Relaxed structures: Fm-3m Na2Te(111) on R-3m YOF(0001)

4 cells of Na2Te(111) on 7 of YOF(0001), with [1-10] along [41-50]; the film is strained by −1.9% and −1.9% in the plane and +1.3% along its normal. The learned potential PET-MAD placed the film on the substrate, for up to three pairs of terminations. DFT then relaxed up to 6 Å on each side of the interface, with the rest of the substrate held and the rest of the film rigid, and the same atoms of each slab alone.

The interface (42 F, 40 Na, 42 O, 20 Te and 42 Y atoms), relaxed in r2SCAN+rVV10:
186
Lattice="-1.893 9.8364 0 -7.5721 -6.5576 0 0 0 51.84" pbc="T T F"
F -7.569 -2.182 6.63
F -3.784 -2.182 6.63
F -5.677 1.097 6.63
F -1.891 1.097 6.63
F -7.569 4.375 6.63
F -3.784 4.375 6.63
F -1.891 7.654 6.63
Y -7.572 -4.372 7.693
Y -5.679 -1.093 7.693
Y -1.893 -1.093 7.693
Y -7.572 2.186 7.693
Y -3.786 2.185 7.693
Y -5.679 5.464 7.693
Y -1.893 5.464 7.693
O -5.678 -3.279 8.264
O -7.571 0 8.264
O -3.784 0 8.264
O -9.464 3.279 8.264
O -5.678 3.279 8.264
O -1.892 3.279 8.264
O -3.784 6.558 8.264
O -7.572 -4.371 9.949
O -5.678 -1.092 9.949
O -1.893 -1.092 9.949
O -7.572 2.186 9.949
O -3.785 2.186 9.949
O -5.678 5.465 9.949
O -1.893 5.465 9.949
Y -5.68 -3.278 10.511
Y -7.573 0 10.511
Y -3.787 0 10.511
Y -0.001 0.001 10.511
Y -5.68 3.279 10.511
Y -1.894 3.279 10.511
Y -3.787 6.558 10.511
F -7.572 -2.186 11.571
F -3.786 -2.186 11.571
F -5.679 1.093 11.571
F -1.893 1.093 11.571
F -7.572 4.372 11.571
F -3.786 4.372 11.571
F -1.893 7.65 11.571
F -5.679 -3.279 12.927
F -7.572 0 12.927
F -3.786 0 12.927
F 0 0 12.927
F -5.679 3.279 12.927
F -1.893 3.279 12.927
F -3.786 6.558 12.927
Y -7.572 -2.186 13.974
Y -3.786 -2.186 13.974
Y -5.679 1.093 13.974
Y -1.893 1.093 13.974
Y -7.572 4.372 13.974
Y -3.786 4.372 13.974
Y -1.893 7.65 13.974
O -7.572 -4.372 14.529
O -5.679 -1.093 14.529
O -1.893 -1.093 14.529
O -7.572 2.186 14.529
O -3.786 2.186 14.529
O -5.679 5.465 14.529
O -1.893 5.465 14.529
O -7.572 -2.186 16.246
O -3.786 -2.186 16.246
O -5.679 1.093 16.246
O -1.893 1.093 16.246
O -7.572 4.372 16.246
O -3.786 4.372 16.246
O -1.893 7.65 16.246
Y -7.572 -4.372 16.802
Y -5.679 -1.093 16.802
Y -1.893 -1.093 16.802
Y -7.572 2.186 16.802
Y -3.786 2.186 16.802
Y -5.679 5.465 16.802
Y -1.893 5.465 16.802
F -5.679 -3.279 17.848
F -7.572 0 17.848
F -3.786 0 17.848
F 0 0 17.848
F -5.679 3.279 17.848
F -1.893 3.279 17.848
F -3.786 6.558 17.848
F -7.574 -4.371 19.209
F -5.675 -1.092 19.209
F -1.898 -1.1 19.212
F -7.571 2.188 19.216
F -3.787 2.189 19.208
F -5.685 5.468 19.209
F -1.89 5.464 19.211
Y -7.561 -0.006 20.249
Y -0.002 0.005 20.248
Y -1.892 3.282 20.247
Y -5.674 -3.272 20.28
Y -3.783 -0.019 20.269
Y -5.682 3.285 20.252
Y -3.806 6.56 20.266
O -7.559 -2.185 20.819
O -3.797 -2.195 20.842
O -5.66 1.094 20.819
O -1.899 1.087 20.808
O -7.582 4.386 20.824
O -3.793 4.378 20.811
O -1.896 7.643 20.813
O -7.549 0 22.486
O -3.763 -0.045 22.531
O -0.002 0.007 22.489
O -5.702 3.292 22.487
O -1.888 3.287 22.466
O -3.822 6.562 22.523
O -5.673 -3.265 22.567
Y -1.873 7.637 23.036
Y -7.586 -2.166 23.077
Y -5.671 1.118 23.058
Y -1.887 1.093 23.052
Y -7.597 4.358 23.078
Y -3.788 4.359 23.057
Y -3.779 -2.193 23.151
F -3.742 2.183 23.994
F -1.932 5.445 24.034
F -7.695 -4.282 24.14
F -7.577 2.175 24.078
F -1.752 -1.124 24.206
F -5.66 -0.992 24.213
F -5.723 5.349 24.214
Na -5.417 -0.299 26.416
Na -1.491 3.034 26.377
Na -6.184 4.761 26.42
Na -2.649 8.119 26.413
Te -8.252 -0.731 27.306
Te -4.388 2.499 27.323
Te -7.172 -5.667 27.352
Te -3.492 -2.364 27.376
Na -7.231 1.966 28.45
Na -6.331 -2.92 28.492
Na -2.494 0.369 28.493
Na -3.464 5.253 28.474
Na -7.231 -5.672 30.51
Na -3.464 -2.384 30.523
Na -8.198 -0.74 30.494
Na -4.412 2.531 30.5
Te -6.299 -2.932 31.609
Te -2.513 0.347 31.609
Te -7.245 1.986 31.609
Te -3.459 5.265 31.609
Na -5.353 -0.199 32.69
Na -1.567 3.08 32.69
Na -6.3 4.719 32.69
Na -2.514 7.998 32.69
Na -6.298 -2.931 34.756
Na -2.512 0.348 34.756
Na -7.245 1.987 34.756
Na -3.458 5.266 34.756
Te -5.352 -0.2 35.836
Te -1.566 3.079 35.836
Te -6.299 4.718 35.836
Te -2.513 7.997 35.836
Na -7.247 -5.663 36.916
Na -3.46 -2.385 36.916
Na -8.193 -0.745 36.916
Na -4.407 2.533 36.916
Na -5.351 -0.199 38.983
Na -1.565 3.08 38.983
Na -6.298 4.72 38.983
Na -2.512 7.998 38.983
Te -7.245 -5.664 40.062
Te -3.459 -2.386 40.062
Te -8.192 -0.746 40.062
Te -4.406 2.533 40.062
Na -6.304 -2.934 41.146
Na -2.518 0.344 41.146
Na -7.251 1.984 41.146
Na -3.465 5.263 41.146
Na -7.238 -5.658 43.187
Na -3.452 -2.379 43.187
Na -8.184 -0.74 43.187
Na -4.398 2.539 43.187
Te -6.295 -2.93 44.319
Te -2.509 0.349 44.319
Te -7.241 1.988 44.319
Te -3.455 5.267 44.319
Na -5.351 -0.197 45.252
Na -1.565 3.082 45.252
Na -6.298 4.722 45.252
Na -2.512 8.001 45.252

The strained slab of Fm-3m Na2Te(111) alone (40 Na and 20 Te atoms), relaxed in r2SCAN+rVV10:
60
Lattice="-1.893 9.8364 0 -7.5721 -6.5576 0 0 0 32" pbc="T T F"
Na -5.355 -0.195 6.59
Na -1.567 3.071 6.604
Na -6.297 4.721 6.591
Na -2.512 7.996 6.594
Te -7.241 -5.665 7.522
Te -3.458 -2.386 7.518
Te -8.192 -0.749 7.52
Te -4.406 2.535 7.518
Na -6.294 -2.933 8.644
Na -2.512 0.346 8.638
Na -7.243 1.979 8.644
Na -3.458 5.268 8.641
Na -7.252 -5.667 10.681
Na -3.463 -2.389 10.68
Na -8.198 -0.749 10.681
Na -4.412 2.532 10.681
Te -6.305 -2.932 11.767
Te -2.519 0.346 11.767
Te -7.251 1.986 11.767
Te -3.465 5.265 11.767
Na -5.359 -0.199 12.847
Na -1.573 3.08 12.847
Na -6.306 4.719 12.847
Na -2.52 7.998 12.847
Na -6.304 -2.931 14.914
Na -2.518 0.348 14.914
Na -7.25 1.987 14.914
Na -3.464 5.266 14.914
Te -5.358 -0.2 15.993
Te -1.572 3.079 15.993
Te -6.305 4.718 15.993
Te -2.519 7.997 15.993
Na -7.252 -5.664 17.074
Na -3.466 -2.385 17.074
Na -8.199 -0.746 17.074
Na -4.413 2.533 17.074
Na -5.357 -0.199 19.14
Na -1.571 3.08 19.14
Na -6.304 4.719 19.14
Na -2.518 7.998 19.14
Te -7.251 -5.665 20.219
Te -3.465 -2.386 20.219
Te -8.198 -0.746 20.219
Te -4.412 2.532 20.219
Na -6.31 -2.935 21.303
Na -2.524 0.344 21.303
Na -7.256 1.984 21.303
Na -3.47 5.262 21.303
Na -7.244 -5.658 23.345
Na -3.458 -2.379 23.345
Na -8.19 -0.74 23.345
Na -4.404 2.539 23.345
Te -6.3 -2.93 24.476
Te -2.514 0.349 24.476
Te -7.247 1.988 24.476
Te -3.461 5.267 24.476
Na -5.357 -0.197 25.41
Na -1.571 3.082 25.41
Na -6.304 4.721 25.41
Na -2.518 8 25.41
